Relaxed point defects in WTa4C4 (I4/m)

Each is one defect in a periodic cell, named by the atoms that it adds and removes. Nearby atoms may have rearranged, and its site needn't be the most stable one. Unless it was free, the lattice is the bulk crystal's, which may come from another functional.

O in place of one C atom (C31OTa32W8), relaxed in r2SCAN:
72
Lattice="-6.9208 6.9208 0 6.9208 0 8.9057 13.8417 13.8417 17.8114" pbc="T T T"
Ta -1.338 4.17 2.217
C -4.847 7.607 2.217
C 1.383 2.778 4.448
Ta 0.723 4.819 4.453
Ta -2.114 6.192 4.451
C -2.776 8.304 4.452
Ta 4.179 1.348 6.669
C 0.678 4.849 6.673
Ta 2.739 5.57 6.673
W 0.012 6.938 6.746
C 2.074 7.607 6.688
C -0.667 8.995 6.684
Ta -1.338 11.091 6.688
Ta 6.131 2.037 8.906
W 3.452 3.493 8.906
C 5.524 4.12 8.906
C 2.778 5.518 8.906
Ta 4.842 6.238 8.906
Ta 2.079 7.515 8.906
C 4.106 8.327 8.906
O 1.326 9.764 8.906
Ta 0.62 11.938 8.906
C 7.611 4.824 11.122
C 4.847 6.242 11.139
W 6.924 6.9 11.071
Ta 4.175 8.293 11.122
C 6.248 8.987 11.136
Ta 5.561 11.106 11.147
Ta 2.741 12.465 11.126
C 2.068 14.513 11.139
Ta 8.301 2.742 11.209
W 3.468 10.383 13.344
C 9.702 5.532 13.358
Ta 9.045 7.642 13.358
Ta 6.189 9.035 13.358
C 8.304 9.699 13.363
W 10.389 10.383 13.373
C 5.536 11.063 13.367
Ta 7.643 11.74 13.358
Ta 4.807 13.113 13.361
C 4.145 15.225 13.36
Ta 8.301 9.663 15.508
C 11.768 6.242 15.578
Ta 11.096 8.293 15.595
C 7.611 11.745 15.595
Ta 9.662 12.465 15.591
W 6.924 13.82 15.646
C 8.989 14.513 15.578
C 6.248 15.907 15.581
Ta 5.561 18.027 15.57
Ta 13.146 8.999 17.811
W 10.499 10.411 17.811
C 12.451 11.044 17.811
C 9.701 12.417 17.811
Ta 11.75 13.135 17.811
Ta 9.034 14.546 17.811
C 11.051 15.241 17.811
C 8.32 16.626 17.811
Ta 7.59 18.656 17.811
C 14.52 11.77 20.044
C 11.775 13.166 20.044
W 13.854 13.859 19.971
Ta 11.1 15.19 20.048
C 13.175 15.916 20.034
Ta 9.66 19.412 20.044
Ta 15.196 9.662 20.051
C 16.623 12.453 22.265
Ta 15.966 14.563 22.265
Ta 13.11 15.956 22.265
C 12.457 17.983 22.256
C 18.696 13.166 24.484
Ta 15.196 16.583 24.478
